Relaxed structures: Pm-3m YPt3(100) on Fm-3m VN(100)

1 cell of YPt3(100) on 2 of VN(100), with [001] along [001]; the film is strained by +0.3% and +0.3% in the plane and −0.2% along its normal. The learned potential PET-MAD placed the film on the substrate, for up to three pairs of terminations. DFT then relaxed up to 6 Å on each side of the interface, with the rest of the substrate held and the rest of the film rigid, and the same atoms of each slab alone.

The interface (12 N, 9 Pt, 12 V and 3 Y atoms), relaxed in r2SCAN+rVV10:
36
Lattice="2.8987 2.8987 0 -2.8987 2.8987 0 0 0 35.84" pbc="T T F"
N -2.894 2.902 6.537
N 0.005 2.902 6.537
V -1.449 1.45 6.785
V 1.45 1.45 6.785
V 0.002 2.895 8.587
V 0.002 5.794 8.587
N -1.445 1.447 8.698
N -1.445 4.346 8.698
N 0 0 10.733
V -1.449 1.449 10.733
V 1.449 1.449 10.733
N 0 2.899 10.733
N -1.341 1.442 12.718
N 1.342 1.44 12.719
V 0 5.615 12.727
V 0.001 3.055 12.756
V -1.316 4.294 14.674
V 1.311 4.308 14.672
N -0.006 0.037 14.768
N 0.006 2.805 14.878
V -0.013 0.045 16.684
N -1.398 4.31 16.786
N 1.405 4.326 16.783
V 0.023 2.731 16.945
Pt -1.415 4.231 18.902
Pt 1.455 4.238 18.901
Pt 0.017 2.782 20.97
Y 0.016 5.686 20.963
Pt -1.434 4.238 22.985
Pt 1.464 4.238 22.985
Pt 0.015 2.794 25.007
Y 0.014 5.692 25.029
Pt -1.437 4.244 27.084
Pt 1.464 4.246 27.084
Pt 0.012 2.797 28.96
Y 0.011 5.695 29.265

The strained slab of Pm-3m YPt3(100) alone (9 Pt and 3 Y atoms), relaxed in r2SCAN+rVV10:
12
Lattice="2.8987 2.8987 0 -2.8987 2.8987 0 0 0 24" pbc="T T F"
Pt -1.441 4.158 6.898
Pt 1.458 4.158 6.898
Pt 0.008 2.708 8.838
Y 0.008 5.607 8.792
Pt -1.441 4.158 10.85
Pt 1.458 4.158 10.85
Pt 0.009 2.709 12.867
Y 0.008 5.606 12.889
Pt -1.443 4.159 14.945
Pt 1.458 4.16 14.945
Pt 0.006 2.712 16.821
Y 0.005 5.609 17.126

The interface (12 N, 9 Pt, 12 V and 3 Y atoms), relaxed in r2SCAN+rVV10:
36
Lattice="2.8987 2.8987 0 -2.8987 2.8987 0 0 0 35.84" pbc="T T F"
N -2.894 2.902 6.535
N 0.005 2.902 6.535
V -1.449 1.45 6.784
V 1.45 1.45 6.784
V 0.002 2.895 8.585
V 0.002 5.794 8.585
N -1.445 1.447 8.697
N -1.445 4.346 8.697
N 0 0 10.731
V -1.449 1.449 10.731
V 1.449 1.449 10.731
N 0 2.899 10.731
V 0.149 2.845 12.686
V -0.021 5.741 12.706
N -1.406 1.457 12.795
N -1.405 4.26 12.797
N 0.051 2.874 14.793
N 2.856 2.911 14.789
V -1.429 4.271 14.843
V -1.472 1.515 14.904
V 0.03 2.9 16.725
V 0.12 5.666 16.706
N -1.342 1.368 16.971
N -1.417 4.307 17.009
Pt -1.27 4.249 19.111
Y -1.284 1.353 19.297
Pt -2.742 2.807 21.243
Pt 0.153 2.813 21.242
Y -1.298 1.362 23.294
Pt -1.301 4.262 23.275
Pt -2.749 2.811 25.303
Pt 0.151 2.812 25.304
Y -1.297 1.365 27.35
Pt -1.299 4.263 27.329
Pt -2.746 2.814 29.294
Pt 0.154 2.815 29.294

The strained slab of Pm-3m YPt3(100) alone (9 Pt and 3 Y atoms), relaxed in r2SCAN+rVV10:
12
Lattice="2.8987 2.8987 0 -2.8987 2.8987 0 0 0 24" pbc="T T F"
Y -1.163 1.288 6.956
Pt -1.163 4.187 7.198
Pt -2.613 2.737 9.07
Pt 0.286 2.737 9.07
Y -1.163 1.288 11.112
Pt -1.163 4.186 11.092
Pt -2.613 2.736 13.135
Pt 0.287 2.737 13.136
Y -1.161 1.29 15.182
Pt -1.163 4.188 15.16
Pt -2.61 2.739 17.126
Pt 0.289 2.74 17.126
